Relaxed crystal structures

In2VO5 (Pna21), relaxed in r2SCAN+U:
{"group": "Pna2_1", "cell": {"a": 7.264, "b": 14.917, "c": 3.458}, "sites": [["In", "4a", 0.1, 0.0836, 0], ["In", "4a", 0.1711, 0.7398, 0.0025], ["V", "4a", 0.1078, 0.423, 0.9766], ["O", "4a", 0.0621, 0.1758, 0.5017], ["O", "4a", 0.0686, 0.4531, 0.4974], ["O", "4a", 0.1269, 0.6499, 0.4986], ["O", "4a", 0.1554, 0.9944, 0.4991], ["O", "4a", 0.2395, 0.3224, 0.0089]]}
